Relaxed crystal structures

Zn2Mn3O8 (P63mc), relaxed in HSE06:
{"group": "P6_3mc", "cell": {"a": 5.725, "c": 9.32}, "sites": [["Zn", "2b", "1/3", "2/3", 0], ["Zn", "2b", "1/3", "2/3", 0.3894], ["Mn", "6c", 0.1635, 0.8365, 0.676], ["O", "2a", 0, 0, 0.0729], ["O", "2b", "1/3", "2/3", 0.7825], ["O", "6c", 0.1572, 0.8428, 0.2766], ["O", "6c", 0.4817, 0.5183, 0.5603]]}

Sr6Pb7Mn13O39 (P1), relaxed in HSE06:
{"group": "P1", "cell": {"a": 6.619, "b": 11.402, "c": 11.485, "alpha": 115.34, "beta": 101.98, "gamma": 101.51}, "sites": [["Sr", "1a", 0, 0, 0], ["Sr", "1a", 0.0762, 0.384, 0.8465], ["Sr", "1a", 0.1574, 0.769, 0.6927], ["Sr", "1a", 0.2336, 0.153, 0.5393], ["Sr", "1a", 0.4641, 0.3065, 0.077], ["Sr", "1a", 0.7717, 0.8457, 0.462], ["Pb", "1a", 0.3148, 0.5332, 0.3789], ["Pb", "1a", 0.3923, 0.9173, 0.2245], ["Pb", "1a", 0.5437, 0.6865, 0.9142], ["Pb", "1a", 0.6248, 0.0728, 0.764], ["Pb", "1a", 0.6999, 0.4551, 0.6096], ["Pb", "1a", 0.8511, 0.2234, 0.3016], ["Pb", "1a", 0.9327, 0.6104, 0.1488], ["Mn", "1a", 0.0428, 0.6903, 0.9198], ["Mn", "1a", 0.1232, 0.0745, 0.7671], ["Mn", "1a", 0.1963, 0.4577, 0.6115], ["Mn", "1a", 0.2729, 0.843, 0.4588], ["Mn", "1a", 0.3505, 0.2264, 0.3049], ["Mn", "1a", 0.4319, 0.6125, 0.1511], ["Mn", "1a", 0.5015, 0.9967, 0.9958], ["Mn", "1a", 0.5777, 0.3811, 0.8436], ["Mn", "1a", 0.6577, 0.766, 0.6882], ["Mn", "1a", 0.7337, 0.1501, 0.5355], ["Mn", "1a", 0.8152, 0.5366, 0.3824], ["Mn", "1a", 0.8912, 0.9187, 0.2285], ["Mn", "1a", 0.9637, 0.304, 0.0739], ["O", "1a", 0.0344, 0.6999, 0.4328], ["O", "1a", 0.0405, 0.1992, 0.9329], ["O", "1a", 0.076, 0.8926, 0.3565], ["O", "1a", 0.1092, 0.0826, 0.2752], ["O", "1a", 0.1122, 0.583, 0.7775], ["O", "1a", 0.1526, 0.2711, 0.1955], ["O", "1a", 0.1868, 0.9662, 0.6222], ["O", "1a", 0.1919, 0.4646, 0.1211], ["O", "1a", 0.2258, 0.6555, 0.0447], ["O", "1a", 0.265, 0.3484, 0.4701], ["O", "1a", 0.2672, 0.8498, 0.9656], ["O", "1a", 0.3023, 0.0402, 0.89], ["O", "1a", 0.3429, 0.2351, 0.8134], ["O", "1a", 0.3464, 0.7366, 0.3171], ["O", "1a", 0.3783, 0.4245, 0.7365], ["O", "1a", 0.4148, 0.1211, 0.1587], ["O", "1a", 0.4214, 0.6216, 0.6642], ["O", "1a", 0.4613, 0.8118, 0.5831], ["O", "1a", 0.4929, 0.5008, 0.0066], ["O", "1a", 0.5017, 0.0031, 0.5075], ["O", "1a", 0.5351, 0.1951, 0.4282], ["O", "1a", 0.5706, 0.3902, 0.3516], ["O", "1a", 0.5753, 0.8902, 0.8547], ["O", "1a", 0.6117, 0.5789, 0.2746], ["O", "1a", 0.6487, 0.2743, 0.6997], ["O", "1a", 0.653, 0.7734, 0.1999], ["O", "1a", 0.6919, 0.9685, 0.1235], ["O", "1a", 0.7299, 0.157, 0.0445], ["O", "1a", 0.7334, 0.6624, 0.5475], ["O", "1a", 0.7709, 0.3512, 0.967], ["O", "1a", 0.8074, 0.5416, 0.89], ["O", "1a", 0.8106, 0.0439, 0.3963], ["O", "1a", 0.8488, 0.7394, 0.8159], ["O", "1a", 0.8789, 0.4279, 0.2371], ["O", "1a", 0.8829, 0.9278, 0.7364], ["O", "1a", 0.9227, 0.1204, 0.6606], ["O", "1a", 0.9602, 0.3129, 0.5868], ["O", "1a", 0.9624, 0.8163, 0.0851], ["O", "1a", 0.9991, 0.5052, 0.5072]]}

Sr4Bi3Mn7AlO24 (R3), relaxed in HSE06:
{"group": "R3", "cell": {"a": 10.674, "c": 13.118}, "sites": [["Sr", "3a", 0, 0, 0.5], ["Sr", "9b", 0.6652, 0.8348, 0.3373], ["Bi", "9b", 0.3345, 0.1632, 0.1911], ["Al", "3a", 0, 0, 0.2458], ["Mn", "3a", 0, 0, 0.7563], ["Mn", "9b", 0.3383, 0.1681, 0.4219], ["Mn", "9b", 0.6646, 0.8336, 0.5884], ["O", "9b", 0.173, 0.099, 0.3296], ["O", "9b", 0.8275, 0.8918, 0.1707], ["O", "9b", 0.8311, 0.9279, 0.6646], ["O", "9b", 0.5016, 0.7309, 0.4958], ["O", "9b", -0.0021, 0.7293, 0.4999], ["O", "9b", 0.6723, 0.6037, 0.3256], ["O", "9b", 0.001, 0.237, 0.4977], ["O", "9b", 0.6722, 0.0986, 0.3263]]}

BaBiMn3AlO7 (P31c), relaxed in HSE06:
{"group": "P31c", "cell": {"a": 6.499, "c": 10.382}, "sites": [["Ba", "2b", "2/3", "1/3", 0.5], ["Bi", "2b", "2/3", "1/3", 0.8543], ["Al", "2a", 0, 0, 0.4306], ["Mn", "6c", 0.146, 0.8142, 0.6747], ["O", "6c", 0.5328, 0.5116, 0.7281], ["O", "2a", 0, 0, 0.2591], ["O", "6c", 0.0494, 0.7719, 0.486]]}

BaBiMn3AlO7 (P31c), relaxed in r2SCAN+U:
{"group": "P31c", "cell": {"a": 6.519, "c": 10.332}, "sites": [["Ba", "2b", "2/3", "1/3", 0.5], ["Bi", "2b", "2/3", "1/3", 0.8589], ["Al", "2a", 0, 0, 0.4309], ["Mn", "6c", 0.1465, 0.8132, 0.6765], ["O", "6c", 0.5333, 0.5121, 0.7304], ["O", "2a", 0, 0, 0.2589], ["O", "6c", 0.0495, 0.7724, 0.4863]]}

La7Mn7TaO24 (R3), relaxed in HSE06:
{"group": "R3", "cell": {"a": 11.086, "c": 13.425}, "sites": [["La", "3a", 0, 0, 0.5], ["La", "9b", 0.658, 0.8297, 0.3353], ["La", "9b", 0.3578, 0.1838, 0.1758], ["Ta", "3a", 0, 0, 0.2446], ["Mn", "3a", 0, 0, 0.7514], ["Mn", "9b", 0.3389, 0.1686, 0.4184], ["Mn", "9b", 0.6653, 0.8333, 0.5876], ["O", "9b", 0.1566, 0.1181, 0.3402], ["O", "9b", 0.8313, 0.8671, 0.1781], ["O", "9b", 0.8398, 0.9309, 0.6704], ["O", "9b", 0.5029, 0.7423, 0.4911], ["O", "9b", -0.0229, 0.7124, 0.5099], ["O", "9b", 0.6857, 0.6231, 0.3275], ["O", "9b", 0.0174, 0.2308, 0.4983], ["O", "9b", 0.6549, 0.0827, 0.337]]}

NaMn6Ti8O24 (Pmmm), relaxed in HSE06:
{"group": "Pmmm", "cell": {"a": 7.39, "b": 7.409, "c": 7.431}, "sites": [["Na", "1a", 0, 0, 0], ["Mn", "1b", 0.5, 0, 0], ["Mn", "1c", 0, 0, 0.5], ["Mn", "1d", 0.5, 0, 0.5], ["Mn", "1e", 0, 0.5, 0], ["Mn", "1f", 0.5, 0.5, 0], ["Mn", "1g", 0, 0.5, 0.5], ["Ti", "8A", 0.2499, 0.2555, 0.2536], ["O", "4u", 0, 0.1917, 0.2939], ["O", "4v", 0.5, 0.3157, 0.1797], ["O", "4w", 0.315, 0, 0.1815], ["O", "4x", 0.1977, 0.5, 0.3053], ["O", "4y", 0.1818, 0.3156, 0], ["O", "4z", 0.3007, 0.1964, 0.5]]}

La7MgMn4Fe3O24 (R3), relaxed in HSE06:
{"group": "R3", "cell": {"a": 10.924, "c": 13.236}, "sites": [["La", "3a", 0, 0, 0.5], ["La", "9b", 0.6686, 0.8384, 0.3341], ["La", "9b", 0.3256, 0.1609, 0.1676], ["Mg", "3a", 0, 0, 0.2447], ["Mn", "3a", 0, 0, 0.7514], ["Mn", "9b", 0.3341, 0.1673, 0.4179], ["Fe", "9b", 0.653, 0.8266, 0.5871], ["O", "9b", 0.1724, 0.1076, 0.338], ["O", "9b", 0.815, 0.8841, 0.1739], ["O", "9b", 0.8394, 0.9437, 0.6673], ["O", "9b", 0.5025, 0.7217, 0.4901], ["O", "9b", 0.9976, 0.7258, 0.4994], ["O", "9b", 0.671, 0.6147, 0.3379], ["O", "9b", 0.9967, 0.2225, 0.5], ["O", "9b", 0.671, 0.097, 0.3373]]}

Ca4La3CoMn7O24 (R3), relaxed in HSE06:
{"group": "R3", "cell": {"a": 10.606, "c": 12.854}, "sites": [["Ca", "3a", 0, 0, 0.5], ["Ca", "9b", 0.6691, 0.8375, 0.3392], ["La", "9b", 0.3278, 0.1632, 0.1736], ["Co", "3a", 0, 0, 0.2561], ["Mn", "3a", 0, 0, 0.7563], ["Mn", "9b", 0.3337, 0.167, 0.4226], ["Mn", "9b", 0.6659, 0.8329, 0.5896], ["O", "9b", 0.1692, 0.1099, 0.3403], ["O", "9b", 0.822, 0.8904, 0.1805], ["O", "9b", 0.8329, 0.9425, 0.6734], ["O", "9b", 0.5067, 0.7302, 0.4995], ["O", "9b", 0.0013, 0.728, 0.5061], ["O", "9b", 0.6661, 0.6122, 0.3398], ["O", "9b", 0.001, 0.225, 0.5062], ["O", "9b", 0.6661, 0.1007, 0.3396]]}

SrLa6Mn4Fe3GaO24 (R3), relaxed in HSE06:
{"group": "R3", "cell": {"a": 10.89, "c": 13.234}, "sites": [["Sr", "3a", 0, 0, 0.5008], ["La", "9b", 0.6663, 0.8366, 0.3342], ["La", "9b", 0.3328, 0.164, 0.1682], ["Ga", "3a", 0, 0, 0.245], ["Mn", "3a", 0, 0, 0.7517], ["Mn", "9b", 0.3349, 0.1674, 0.4175], ["Fe", "9b", 0.6569, 0.8286, 0.5869], ["O", "9b", 0.1714, 0.1064, 0.3339], ["O", "9b", 0.8217, 0.8882, 0.174], ["O", "9b", 0.8359, 0.9382, 0.6705], ["O", "9b", 0.5025, 0.728, 0.4909], ["O", "9b", 0.9957, 0.726, 0.4994], ["O", "9b", 0.6721, 0.6128, 0.3365], ["O", "9b", 0.9958, 0.2312, 0.4994], ["O", "9b", 0.6714, 0.0949, 0.3366]]}

CeMn2Hf2O8 (C2/m), relaxed in HSE06:
{"group": "I2/m", "cell": {"a": 19.023, "b": 3.484, "c": 5.406, "beta": 102.79}, "sites": [["Ce", "2a", 0, 0, 0], ["Mn", "4i", 0.588, 0, 0.1193], ["Hf", "4i", 0.2174, 0, -0.0179], ["O", "4i", 0.5279, 0, 0.7609], ["O", "4i", 0.1001, 0, 0.8407], ["O", "4i", 0.7023, 0, 0.6801], ["O", "4i", 0.6987, 0, 0.2006]]}

La7MgMn4Fe3O24 (R3), relaxed in r2SCAN+U:
{"group": "R3", "cell": {"a": 10.979, "c": 13.295}, "sites": [["La", "3a", 0, 0, 0.5], ["La", "9b", 0.669, 0.8389, 0.3352], ["La", "9b", 0.3281, 0.1625, 0.1693], ["Mg", "3a", 0, 0, 0.2447], ["Mn", "3a", 0, 0, 0.7521], ["Mn", "9b", 0.3337, 0.1666, 0.4193], ["Fe", "9b", 0.6558, 0.8278, 0.588], ["O", "9b", 0.1715, 0.1074, 0.339], ["O", "9b", 0.8151, 0.8821, 0.1754], ["O", "9b", 0.8379, 0.9418, 0.6684], ["O", "9b", 0.5037, 0.7249, 0.4919], ["O", "9b", 0.9971, 0.7256, 0.5018], ["O", "9b", 0.6709, 0.6143, 0.3374], ["O", "9b", 0.9994, 0.2235, 0.5005], ["O", "9b", 0.6699, 0.0956, 0.3386]]}
